Relaxed surfaces of HfTl8Mo6O24 (C2/m)

Miller indices refer to the conventional cell with roughly a = 10.7 Å, b = 18.5 Å, c = 7.9 Å, beta = 116.7°. A slab's termination, or an adsorbate's site, needn't be the most stable one. Unless it was free, the lattice is the bulk crystal's, which may come from another functional.

A (001) slab (2 Hf, 12 Mo, 48 O and 16 Tl atoms), relaxed in r2SCAN:
78
Lattice="10.6317 0 0 -5.3158 9.4017 0 0 0 27.9204" pbc="T T F"
Tl 6.417 0 7.57
Tl 1.817 3.679 7.67
Tl 7.133 5.723 7.67
O 7.42 3.078 8.33
O 2.104 6.324 8.33
O 4.113 1.396 8.411
O -1.203 8.006 8.411
O -0.592 4.235 8.59
O 4.724 5.167 8.59
O 1.586 0 9.182
Mo 3.414 0 9.213
O 9.703 1.409 9.241
O 4.387 7.993 9.241
Mo -1.714 3.045 9.258
Mo 3.602 6.356 9.258
O 6.714 0 9.994
O 2.288 3.31 10.089
O -3.027 6.091 10.089
Tl 5.296 3.095 10.339
Tl -0.02 6.307 10.339
Hf 10.596 0 10.446
O 3.899 0 10.891
O 8.551 3.449 10.905
O 3.235 5.953 10.905
Mo 7.155 0 11.694
O 0.788 1.451 11.706
Mo 1.794 2.973 11.74
Mo -3.522 6.428 11.74
O 6.104 7.95 11.706
O 8.977 0 11.793
O 0.824 4.291 12.366
O 6.14 5.11 12.366
O 6.489 1.412 12.486
O 1.173 7.99 12.486
O 3.222 2.731 12.728
O -2.093 6.67 12.728
Tl 3.904 0 13.418
Tl -1.645 3.229 13.489
Tl 3.671 6.173 13.489
Tl 5.528 3.229 14.431
Tl 0.212 6.173 14.431
Tl 10.61 0 14.502
O 0.66 2.731 15.193
O 5.976 6.67 15.193
O 8.026 1.412 15.434
O 2.71 7.99 15.434
O 3.059 4.291 15.554
O -2.257 5.11 15.554
O 5.537 0 16.128
Mo 7.359 0 16.226
O 3.095 1.451 16.214
Mo 2.089 2.973 16.18
Mo -3.227 6.428 16.18
O -2.221 7.95 16.214
O 10.615 0 17.029
O 5.964 3.449 17.015
O 0.648 5.953 17.015
Hf 3.918 0 17.474
Tl -1.413 3.095 17.582
Tl 3.903 6.307 17.582
O 1.594 3.31 17.832
O 6.91 6.091 17.832
O 7.8 0 17.927
Mo 0.469 0 18.707
O 2.297 0 18.738
O 4.812 1.409 18.679
Mo 5.596 3.045 18.662
Mo 0.281 6.356 18.662
O -0.504 7.993 18.679
O 4.475 4.235 19.331
O -0.841 5.167 19.331
O -0.23 1.396 19.51
O 5.086 8.006 19.51
O 7.094 3.078 19.59
O 1.778 6.324 19.59
Tl 2.066 3.679 20.25
Tl 7.382 5.723 20.25
Tl 8.097 0 20.35

A (021) slab (2 Hf, 12 Mo, 48 O and 16 Tl atoms), relaxed in r2SCAN with the first 40 atoms held:
78
Lattice="10.6317 0 0 1.4331 11.6891 0 0 0 29.0973" pbc="T T F"
Hf 0 0 11.755
O 2.235 9.782 11.926
O 4.642 8.057 12.03
Tl 10.375 7.356 12.142
O 5.373 11.435 12.099
Mo 8.83 3.184 12.436
O 7.922 9.332 12.573
O 9.84 4.582 12.801
Mo 8.589 10.944 12.764
O 10.423 10.923 12.792
Tl 7.005 6.658 13.087
O 4.524 5.216 13.269
O 2.365 2.795 13.485
O 0.802 0.397 13.629
Tl 5.316 2.493 13.597
O 2.107 6.757 13.79
O 8.267 2.475 13.919
Tl 5.366 9.914 14.158
O 7.922 11.6 14.249
Mo 3.514 5.976 14.499
Mo 1.801 1.586 14.599
O 9.458 7.651 14.848
Tl 1.383 9.337 14.939
O 7.68 5.087 15.178
O 3.208 0.805 15.307
Tl 10.632 5.069 15.501
O 4.514 7.165 15.469
O 2.951 4.767 15.612
O 0.792 2.346 15.828
Tl 8.942 0.904 16.011
O 6.108 2.98 16.296
O 6.958 8.328 16.305
Mo 8.792 8.307 16.333
O 9.458 9.919 16.524
Mo 7.117 4.378 16.661
Tl 5.572 0.206 16.956
O 1.376 7.816 16.999
O 2.107 11.194 17.067
O 4.514 9.469 17.171
Hf 5.316 7.562 17.342
O 11.134 9.622 7.571
Tl 2.825 10.84 7.965
O 8.704 10.947 8.464
Mo 10.151 10.07 8.937
O 4.131 0.069 9.272
Tl 6.601 1.797 9.41
O 3.79 9.167 9.55
Tl 6.785 9.45 9.842
O 9.622 8.677 9.859
O 11.245 11.141 9.955
O 1.631 0.706 10.669
Mo 3.454 0.734 10.745
O 2.221 7.109 10.783
O 4.083 2.367 10.911
Mo 3.233 8.496 11.081
O 6.678 0.243 11.4
Tl 2.333 4.383 11.425
O 7.438 3.647 11.488
O 9.801 1.875 11.591
O 6.147 5.687 17.506
O 8.51 3.915 17.61
Tl 2.983 3.179 17.672
O 9.269 7.319 17.697
Mo 3.516 10.755 18.016
O 1.233 5.195 18.186
O 3.095 0.453 18.314
Mo 1.862 6.827 18.352
O 3.685 6.856 18.428
O 6.136 8.11 19.142
O 7.759 10.574 19.239
Tl 10.596 9.801 19.255
O 2.959 10.084 19.548
Tl 9.346 5.765 19.687
O 1.185 7.493 19.826
Mo 7.23 9.181 20.16
O 8.676 8.304 20.633
Tl 3.924 8.411 21.133
O 6.247 9.629 21.527

A (110) slab (2 Hf, 12 Mo, 48 O and 16 Tl atoms), relaxed in r2SCAN with the first 46 atoms held:
78
Lattice="7.9573 0 0 2.5939 10.4844 0 0 0 32.8563" pbc="T T F"
O 4.269 0.197 11.748
Mo 7.24 7.172 11.777
O 1.546 0.908 12.017
Hf 5.188 4.107 12.267
O 8.83 7.306 12.517
Mo 3.135 1.043 12.758
O 3.687 2.787 12.83
O 6.106 8.017 12.786
O 6.688 2.858 12.973
Tl 3.493 8.302 13.411
O 7.217 0.145 13.97
Tl 1.757 4.981 14.039
O 4.863 5.02 14.117
O 3.159 0.345 14.377
Mo 7.24 1.854 14.401
O 0.872 2.36 14.958
Tl 7.782 8.94 15.057
O 7.483 5.537 15.164
Mo 5.789 5.721 15.537
O 6.106 2.141 15.686
O 2.194 7.434 15.822
O 5.412 7.416 15.786
Tl 3.493 2.463 16.293
Tl 4.113 9.858 16.563
O 5.412 4.887 17.034
O 2.194 4.905 17.07
O 9.457 10.18 17.17
Mo 1.817 6.6 17.319
O 8.081 6.784 17.692
Tl 7.782 3.382 17.8
O 6.734 9.962 17.898
O 1.853 1.491 18.479
Mo 8.323 10.468 18.455
O 2.743 7.301 18.74
Tl 5.849 7.34 18.818
O 5.753 1.692 18.887
Tl 4.113 4.019 19.445
O 8.875 9.463 19.883
O 3.919 9.534 20.027
Mo 1.877 0.794 20.098
O 1.5 4.304 20.07
O 6.734 5.015 20.339
Hf 2.418 8.214 20.589
O 3.466 0.929 20.839
O 0.743 1.639 21.108
Mo 8.323 5.15 21.08
O 5.162 3.312 7.592
Tl 6.496 5.488 8.316
O 4.186 6.206 8.798
O 5.169 0.737 8.866
Mo 4.628 2.402 8.971
O 2.877 2.392 9.153
Tl 5.536 9.766 9.539
O 1.501 5.776 9.763
Mo 3.093 6.396 10.149
O 7.205 7.922 10.185
O 5.399 3.209 10.431
Tl 0.86 3.261 10.459
O 3.082 8.097 10.596
Tl 9.388 10.271 10.964
O 3.743 5.41 11.546
O 6.691 5.423 11.676
O 8.873 6.898 21.18
O 3.863 6.911 21.31
Tl 6.175 2.05 21.892
O 4.524 4.224 22.26
Tl 6.746 9.06 22.398
O 10.165 9.113 22.425
O 8.358 4.399 22.671
Mo 4.513 5.925 22.707
O 6.105 6.545 23.093
Tl 2.07 2.556 23.317
O 4.729 9.929 23.703
Mo 2.978 9.919 23.885
O 7.8 1.1 23.991
O 3.42 6.115 24.059
Tl 9.067 6.833 24.54
O 2.444 9.009 25.264
